Relaxed structures: AgIn2 with Fe on 3 of 8 Ag sites and Bi on 8 of 16 In sites

The cell and atoms relaxed within their starting symmetry. The learned potential PET-MAD chose the sites of any additives.

The crystal (Ag5Bi8Fe3In8), relaxed in r2SCAN:
{"group": "C2", "cell": {"a": 11.369, "b": 14.118, "c": 9.053, "beta": 128.68}, "sites": [["Ag", "2a", 0, 0.881, 0], ["Ag", "2b", 0, 0.1182, 0.5], ["Ag", "2b", 0, 0.6168, 0.5], ["Ag", "4c", 0.2461, 0.1106, 0.4871], ["Bi", "4c", 0.0551, 0.2087, 0.8654], ["Bi", "4c", 0.1877, 0.5425, 0.1315], ["Bi", "4c", 0.2036, 0.3018, 0.6758], ["Bi", "4c", 0.2096, 0.8094, 0.6672], ["Fe", "2a", 0, 0.377, 0], ["Fe", "4c", 0.2342, 0.3764, 0.9974], ["In", "4c", 0.0229, 0.9546, 0.3168], ["In", "4c", 0.0438, 0.4497, 0.3319], ["In", "4c", 0.0447, 0.7147, 0.8276], ["In", "4c", 0.2201, 0.035, 0.1634]]}
